Relaxed structures: P-4m2 AlInP2(100) [zincblende (110)] on I4/mmm Ba2ZnN2(001)

3 cells of AlInP2(100) on 4 of Ba2ZnN2(001), with [001] along [1-10]; the film is strained by +3.1% and −2.3% in the plane and −0.7% along its normal. The learned potential PET-MAD placed the film on the substrate, for up to three pairs of terminations. DFT then relaxed up to 6 Å on each side of the interface, with the rest of the substrate held and the rest of the film rigid, and the same atoms of each slab alone.

The interface (15 Al, 32 Ba, 15 In, 32 N, 30 P and 16 Zn atoms), relaxed in r2SCAN+rVV10:
140
Lattice="4.1458 4.1458 0 -8.2916 8.2916 0 0 0 57.6" pbc="T T F"
Ba -4.135 4.144 6.517
Ba 0.011 4.144 6.517
Ba -8.281 8.29 6.517
Ba -4.135 8.29 6.517
N -2.063 2.071 6.904
N -6.208 6.216 6.904
N -2.063 6.216 6.904
N -6.208 10.362 6.904
Zn -2.07 2.073 8.71
Zn -6.216 6.219 8.71
Zn -2.07 6.219 8.71
Zn -6.216 10.364 8.71
N -2.077 2.079 10.527
N 2.069 2.079 10.527
N -6.223 6.224 10.527
N -2.077 6.224 10.527
Ba -0.003 4.145 10.668
Ba 4.143 4.145 10.668
Ba -4.149 8.291 10.668
Ba -0.003 8.291 10.668
Ba -2.073 2.073 13.102
Ba 2.073 2.073 13.102
Ba -6.219 6.219 13.102
Ba -2.073 6.219 13.102
N 0 0 13.284
N -4.146 4.146 13.284
N 0 4.146 13.284
N -4.146 8.291 13.284
Zn 0 0 15.108
Zn -4.146 4.146 15.108
Zn 0 4.146 15.108
Zn -4.146 8.291 15.108
N 0 0 16.932
N -4.146 4.146 16.932
N 0 4.146 16.932
N -4.146 8.291 16.932
Ba -2.073 2.073 17.114
Ba 2.073 2.073 17.114
Ba -6.219 6.219 17.114
Ba -2.073 6.219 17.114
Ba 0 0 19.559
Ba -4.146 4.146 19.559
Ba 0 4.146 19.559
Ba -4.146 8.292 19.559
N -2.073 2.073 19.741
N 2.073 2.073 19.741
N -6.219 6.219 19.741
N -2.073 6.219 19.741
Zn -2.073 2.073 21.565
Zn 2.073 2.073 21.565
Zn -6.219 6.219 21.565
Zn -2.073 6.219 21.565
N -2.073 2.073 23.389
N 2.073 2.073 23.389
N -6.219 6.219 23.389
N -2.073 6.219 23.389
Ba 0 0 23.571
Ba -4.146 4.146 23.571
Ba 0 4.146 23.571
Ba -4.146 8.291 23.571
Ba -6.217 6.242 26.026
Ba -2.066 2.108 26.133
Ba 2.077 2.099 26.05
Ba -2.063 6.237 26.054
N 0.017 8.102 26.06
N -4.179 8.23 26.119
N -4.198 12.327 26.066
N 0.034 4.189 26.729
Zn -4.141 4.269 27.849
Zn 0.016 0.103 27.864
Zn -4.119 8.434 27.919
Zn 0.129 4.404 28.527
N -4.132 4.873 29.517
N 0.141 0.522 29.592
N -3.996 8.752 29.685
Ba -6.216 6.427 30.137
Ba -2.297 6.543 30.12
Ba -6.097 10.367 30.132
Ba -1.766 2.219 30.359
N 0.304 4.627 30.386
In 0.068 4.462 32.516
P 0.402 1.966 32.949
P -2.436 4.733 32.9
P -5.106 7.534 33.059
In -2.758 7.048 33.663
In -5.57 9.879 33.666
P 1.264 5.628 34.706
Al -3.144 3.828 34.942
Al -0.536 1.218 34.955
Al -5.99 6.656 35.055
P -1.343 8.482 35.073
P -4.161 11.312 35.079
In 0.271 4.634 36.871
P 0.426 2.091 36.981
P -2.273 4.786 36.974
In -2.528 7.306 37.039
P -5.044 7.606 37.026
In -5.346 10.122 37.04
Al -0.466 1.132 38.975
Al -3.23 3.895 38.975
P 1.345 5.703 38.974
Al -5.994 6.659 38.975
P -1.419 8.467 38.974
P -4.183 11.23 38.974
P 0.466 2.076 40.961
In 0.221 4.594 40.961
P -2.298 4.84 40.961
In -2.542 7.358 40.961
P -5.062 7.604 40.961
In -5.306 10.122 40.961
Al -0.466 1.132 42.948
Al -3.23 3.895 42.948
P 1.345 5.703 42.947
Al -5.994 6.659 42.948
P -1.419 8.467 42.947
P -4.183 11.23 42.947
P 0.466 2.076 44.934
In 0.221 4.594 44.934
P -2.298 4.84 44.934
In -2.542 7.358 44.934
P -5.062 7.604 44.934
In -5.306 10.122 44.934
Al -0.48 1.124 46.892
Al -3.244 3.888 46.892
P 1.323 5.69 46.948
Al -6.008 6.651 46.892
P -1.441 8.454 46.948
P -4.205 11.217 46.948
P 0.486 2.085 48.857
P -2.278 4.849 48.857
P -5.042 7.613 48.857
In 0.238 4.599 49.021
In -2.526 7.363 49.021
In -5.29 10.127 49.021
Al -0.736 0.865 50.438
Al -3.5 3.629 50.438
Al -6.264 6.393 50.438
P 1.276 5.64 51.117
P -1.488 8.404 51.117
P -4.252 11.168 51.117

The strained slab of P-4m2 AlInP2(100) [zincblende (110)] alone (15 Al, 15 In and 30 P atoms), relaxed in r2SCAN+rVV10:
60
Lattice="4.1458 4.1458 0 -8.2916 8.2916 0 0 0 32" pbc="T T F"
P 0.368 1.979 6.877
P -2.396 4.743 6.877
P -5.16 7.506 6.877
In -0.037 4.338 7.463
In -2.801 7.101 7.463
In -5.565 9.865 7.463
Al -0.44 1.169 8.944
Al -3.204 3.933 8.944
Al -5.968 6.697 8.944
P 1.362 5.736 8.99
P -1.401 8.5 8.99
P -4.165 11.264 8.99
P 0.478 2.09 10.983
In 0.242 4.617 11.011
P -2.286 4.853 10.983
In -2.522 7.381 11.011
P -5.05 7.617 10.983
In -5.286 10.145 11.011
Al -0.443 1.171 12.979
Al -3.206 3.934 12.979
P 1.368 5.742 12.979
Al -5.97 6.698 12.979
P -1.396 8.506 12.979
P -4.16 11.27 12.979
P 0.489 2.115 14.966
In 0.245 4.633 14.965
P -2.275 4.879 14.966
In -2.519 7.397 14.965
P -5.038 7.643 14.966
In -5.283 10.161 14.965
Al -0.443 1.171 16.953
Al -3.206 3.934 16.953
P 1.368 5.742 16.952
Al -5.97 6.698 16.953
P -1.396 8.506 16.952
P -4.16 11.27 16.952
P 0.489 2.115 18.939
In 0.245 4.633 18.939
P -2.275 4.879 18.939
In -2.519 7.397 18.939
P -5.038 7.643 18.939
In -5.283 10.161 18.939
Al -0.456 1.163 20.897
Al -3.22 3.926 20.897
Al -5.984 6.69 20.897
P 1.346 5.729 20.953
P -1.417 8.493 20.953
P -4.181 11.256 20.953
P 0.509 2.124 22.862
P -2.254 4.888 22.862
P -5.018 7.652 22.862
In 0.261 4.638 23.026
In -2.503 7.402 23.026
In -5.266 10.166 23.026
Al -0.713 0.904 24.442
Al -3.477 3.668 24.442
Al -6.24 6.432 24.442
P 1.299 5.679 25.122
P -1.465 8.443 25.122
P -4.229 11.207 25.122

The interface (15 Al, 32 Ba, 15 In, 32 N, 30 P and 16 Zn atoms), relaxed in r2SCAN+rVV10:
140
Lattice="4.1458 4.1458 0 -8.2916 8.2916 0 0 0 60.48" pbc="T T F"
Ba -4.135 4.144 7.749
Ba 0.011 4.144 7.749
Ba -8.281 8.29 7.749
Ba -4.135 8.29 7.749
N -2.063 2.071 8.136
N -6.208 6.216 8.136
N -2.063 6.216 8.136
N -6.208 10.362 8.136
Zn -2.07 2.073 9.942
Zn -6.216 6.219 9.942
Zn -2.07 6.219 9.942
Zn -6.216 10.364 9.942
N -2.077 2.079 11.759
N 2.069 2.079 11.759
N -6.223 6.224 11.759
N -2.077 6.224 11.759
Ba -0.003 4.145 11.9
Ba 4.143 4.145 11.9
Ba -4.149 8.291 11.9
Ba -0.003 8.291 11.9
Ba -2.073 2.073 14.334
Ba 2.073 2.073 14.334
Ba -6.219 6.219 14.334
Ba -2.073 6.219 14.334
N 0 0 14.515
N -4.146 4.146 14.515
N 0 4.146 14.515
N -4.146 8.291 14.515
Zn 0 0 16.34
Zn -4.146 4.146 16.34
Zn 0 4.146 16.34
Zn -4.146 8.291 16.34
N 0 0 18.164
N -4.146 4.146 18.164
N 0 4.146 18.164
N -4.146 8.291 18.164
Ba -2.073 2.073 18.346
Ba 2.073 2.073 18.346
Ba -6.219 6.219 18.346
Ba -2.073 6.219 18.346
Ba 0 0 20.791
Ba -4.146 4.146 20.791
Ba 0 4.146 20.791
Ba -4.146 8.292 20.791
N -2.073 2.073 20.972
N 2.073 2.073 20.972
N -6.219 6.219 20.972
N -2.073 6.219 20.972
Zn -2.073 2.073 22.797
Zn 2.073 2.073 22.797
Zn -6.219 6.219 22.797
Zn -2.073 6.219 22.797
N -2.073 2.073 24.621
N 2.073 2.073 24.621
N -6.219 6.219 24.621
N -2.073 6.219 24.621
Ba 0 0 24.803
Ba -4.146 4.146 24.803
Ba 0 4.146 24.803
Ba -4.146 8.291 24.803
Ba 2.044 2.073 27.31
Ba -2.107 6.222 27.305
Ba 2.043 6.215 27.268
Ba -2.109 10.365 27.286
N 0.078 4.147 27.37
N -4.059 4.151 27.364
N -8.204 8.297 27.374
N -4.085 8.289 27.393
Zn -0.169 4.141 29.179
Zn 4.008 4.148 29.187
Zn -4.31 8.281 29.21
Zn -0.149 8.301 29.174
N 3.564 4.112 30.923
N -0.599 4.17 30.914
N -0.583 8.272 30.91
N -4.692 8.291 30.963
Ba 1.861 6.203 31.351
Ba -2.224 6.262 31.534
Ba -2.28 10.314 31.469
Ba 1.976 2.096 31.577
P -1.598 8.103 34.424
P -4.355 10.857 34.432
P 1.152 5.309 34.466
Al 3.255 4.649 35.22
Al 0.473 7.407 35.235
Al -2.32 10.131 35.326
In 0.113 4.284 36.593
In -2.633 7.074 36.571
In -5.387 9.816 36.573
P 0.368 1.755 36.726
P -2.417 4.534 36.725
P -5.17 7.282 36.749
P 1.204 5.369 38.639
P -1.561 8.132 38.644
P -4.327 10.896 38.642
Al -0.599 0.8 38.696
Al -3.366 3.567 38.696
Al -6.132 6.327 38.708
P 0.346 1.75 40.663
In 0.102 4.268 40.662
P -2.418 4.514 40.663
In -2.662 7.032 40.662
P -5.181 7.278 40.663
In -5.426 9.796 40.662
Al -0.586 0.806 42.65
Al -3.349 3.57 42.65
P 1.225 5.377 42.649
Al -6.113 6.334 42.65
P -1.539 8.141 42.649
P -4.303 10.905 42.649
P 0.346 1.75 44.636
In 0.102 4.268 44.636
P -2.418 4.514 44.636
In -2.662 7.032 44.636
P -5.181 7.278 44.636
In -5.426 9.796 44.636
Al -0.586 0.806 46.623
Al -3.349 3.57 46.623
P 1.225 5.377 46.623
Al -6.113 6.334 46.623
P -1.539 8.141 46.623
P -4.303 10.905 46.623
P 0.329 1.717 48.624
In 0.095 4.248 48.575
P -2.435 4.481 48.624
In -2.669 7.012 48.575
P -5.199 7.245 48.624
In -5.432 9.776 48.575
P 1.211 5.355 50.607
P -1.553 8.119 50.607
P -4.317 10.883 50.607
Al -0.597 0.782 50.656
Al -3.361 3.546 50.656
Al -6.125 6.31 50.656
In -0.195 3.957 52.122
In -2.959 6.721 52.122
In -5.723 9.484 52.122
P 0.218 1.604 52.723
P -2.546 4.368 52.723
P -5.31 7.132 52.723

The strained slab of P-4m2 AlInP2(100) [zincblende (110)] alone (15 Al, 15 In and 30 P atoms), relaxed in r2SCAN+rVV10:
60
Lattice="4.1458 4.1458 0 -8.2916 8.2916 0 0 0 32" pbc="T T F"
P 1.128 5.309 6.857
P -1.636 8.073 6.857
P -4.4 10.837 6.857
Al 3.26 4.678 7.555
Al 0.496 7.441 7.555
Al -2.268 10.205 7.555
In 0.093 4.275 8.961
In -2.671 7.039 8.961
In -5.434 9.803 8.961
P 0.34 1.758 9.129
P -2.424 4.522 9.129
P -5.188 7.285 9.129
P 1.175 5.358 11.041
P -1.589 8.122 11.041
P -4.353 10.886 11.041
Al -0.623 0.797 11.102
Al -3.387 3.56 11.102
Al -6.15 6.324 11.102
P 0.321 1.745 13.061
In 0.076 4.263 13.061
P -2.443 4.509 13.061
In -2.687 7.027 13.061
P -5.207 7.273 13.061
In -5.451 9.791 13.061
Al -0.611 0.801 15.048
Al -3.375 3.564 15.048
P 1.2 5.372 15.047
Al -6.139 6.328 15.048
P -1.564 8.136 15.047
P -4.328 10.9 15.047
P 0.321 1.745 17.034
In 0.076 4.263 17.034
P -2.443 4.509 17.034
In -2.687 7.027 17.034
P -5.207 7.273 17.034
In -5.451 9.791 17.034
Al -0.611 0.801 19.021
Al -3.375 3.564 19.021
P 1.2 5.372 19.021
Al -6.139 6.328 19.021
P -1.564 8.136 19.021
P -4.328 10.9 19.021
P 0.303 1.712 21.022
In 0.07 4.243 20.974
P -2.461 4.476 21.022
In -2.694 7.006 20.974
P -5.224 7.239 21.022
In -5.458 9.77 20.974
P 1.186 5.349 23.006
P -1.578 8.113 23.006
P -4.342 10.877 23.006
Al -0.622 0.777 23.054
Al -3.386 3.541 23.054
Al -6.15 6.305 23.054
In -0.22 3.951 24.521
In -2.984 6.715 24.521
In -5.748 9.479 24.521
P 0.193 1.599 25.121
P -2.571 4.363 25.121
P -5.335 7.126 25.121
